Relaxed structures: P63/mmc Co(0001) on P-3c1 Mg4Nb2O9(0001)

4 cells of Co(0001) on 1 of Mg4Nb2O9(0001), with [1-210] along [11-20]; the film is strained by +4.2% and +4.2% in the plane and −4.6% along its normal. The learned potential PET-MAD placed the film on the substrate, for up to three pairs of terminations. DFT then relaxed up to 6 Å on each side of the interface, with the rest of the substrate held and the rest of the film rigid, and the same atoms of each slab alone.

The interface (Co24Mg12Nb6O27), relaxed in r2SCAN+rVV10:
69
Lattice="5.1378 0 0 -2.5689 4.4495 0 0 0 44.8" pbc="T T F"
Mg -0.002 2.964 6.763
O 1.679 0.129 7.112
O 4.184 1.386 7.109
O 1.841 2.925 7.112
Nb 2.567 4.447 7.926
Mg 2.568 1.481 8.498
O 0.744 1.305 9.425
O -1.814 3.15 9.428
O 1.064 4.442 9.426
Mg -0.001 2.966 10.291
Nb 0 0 10.934
O -0.747 1.55 11.746
O 1.6 3.028 11.746
O -0.853 4.321 11.746
Mg 2.569 1.483 12.695
Mg 0 2.966 13.151
O 3.422 0.128 14.099
O 0.969 1.422 14.099
O 3.316 2.9 14.099
Nb 0 0 14.899
Mg 2.569 1.483 15.59
O 1.491 0 16.408
O -0.746 1.291 16.408
O 1.823 3.158 16.408
Mg 0 2.966 17.225
Nb 0 0 17.916
O 0.747 1.55 18.716
O -1.6 3.028 18.716
O 0.853 4.321 18.716
Mg 2.569 1.483 19.664
Mg 0 2.966 20.12
O 1.716 0.128 21.069
O 4.169 1.422 21.069
O 1.822 2.9 21.069
Nb 0 0 21.878
Mg 2.569 1.484 22.535
O 3.632 0 23.384
O 0.751 1.306 23.384
O -1.814 3.146 23.384
Mg 0.001 2.967 24.327
Nb 0.001 0.001 24.871
O -0.723 1.516 25.705
O 1.618 3.062 25.695
O -0.891 4.32 25.697
Mg 2.57 1.484 26.158
Co 0.055 2.989 28.418
Co 1.35 0.696 28.502
Co 3.953 0.81 28.486
Co 2.559 3.005 28.497
Co 2.647 0.006 30.338
Co 1.333 2.232 30.341
Co -1.22 2.258 30.337
Co 0.057 0.017 30.369
Co 1.323 0.774 32.352
Co 3.885 0.774 32.353
Co 0.034 2.998 32.358
Co 2.606 2.993 32.353
Co 0.038 0.03 34.281
Co 2.607 0.03 34.281
Co -1.247 2.254 34.281
Co 1.322 2.254 34.281
Co 1.322 0.771 36.191
Co 3.891 0.771 36.191
Co 0.038 2.996 36.191
Co 2.607 2.996 36.191
Co 0.038 0.03 38.1
Co 2.607 0.03 38.1
Co -1.247 2.254 38.1
Co 1.322 2.254 38.1

The strained slab of P63/mmc Co(0001) alone (Co24), relaxed in r2SCAN+rVV10:
24
Lattice="5.1378 0 0 -2.5689 4.4495 0 0 0 23.04" pbc="T T F"
Co 1.338 0.762 6.689
Co 3.907 0.762 6.689
Co 0.054 2.987 6.689
Co 2.623 2.987 6.689
Co 0.061 0.017 8.556
Co 2.63 0.017 8.556
Co -1.224 2.241 8.556
Co 1.345 2.241 8.556
Co 1.332 0.766 10.554
Co 3.9 0.766 10.554
Co 0.047 2.991 10.554
Co 2.616 2.991 10.554
Co 0.05 0.023 12.475
Co 2.619 0.023 12.475
Co -1.235 2.248 12.475
Co 1.334 2.248 12.475
Co 1.334 0.765 14.384
Co 3.903 0.765 14.384
Co 0.05 2.989 14.384
Co 2.619 2.989 14.384
Co 0.05 0.023 16.294
Co 2.619 0.023 16.294
Co -1.235 2.248 16.294
Co 1.334 2.248 16.294
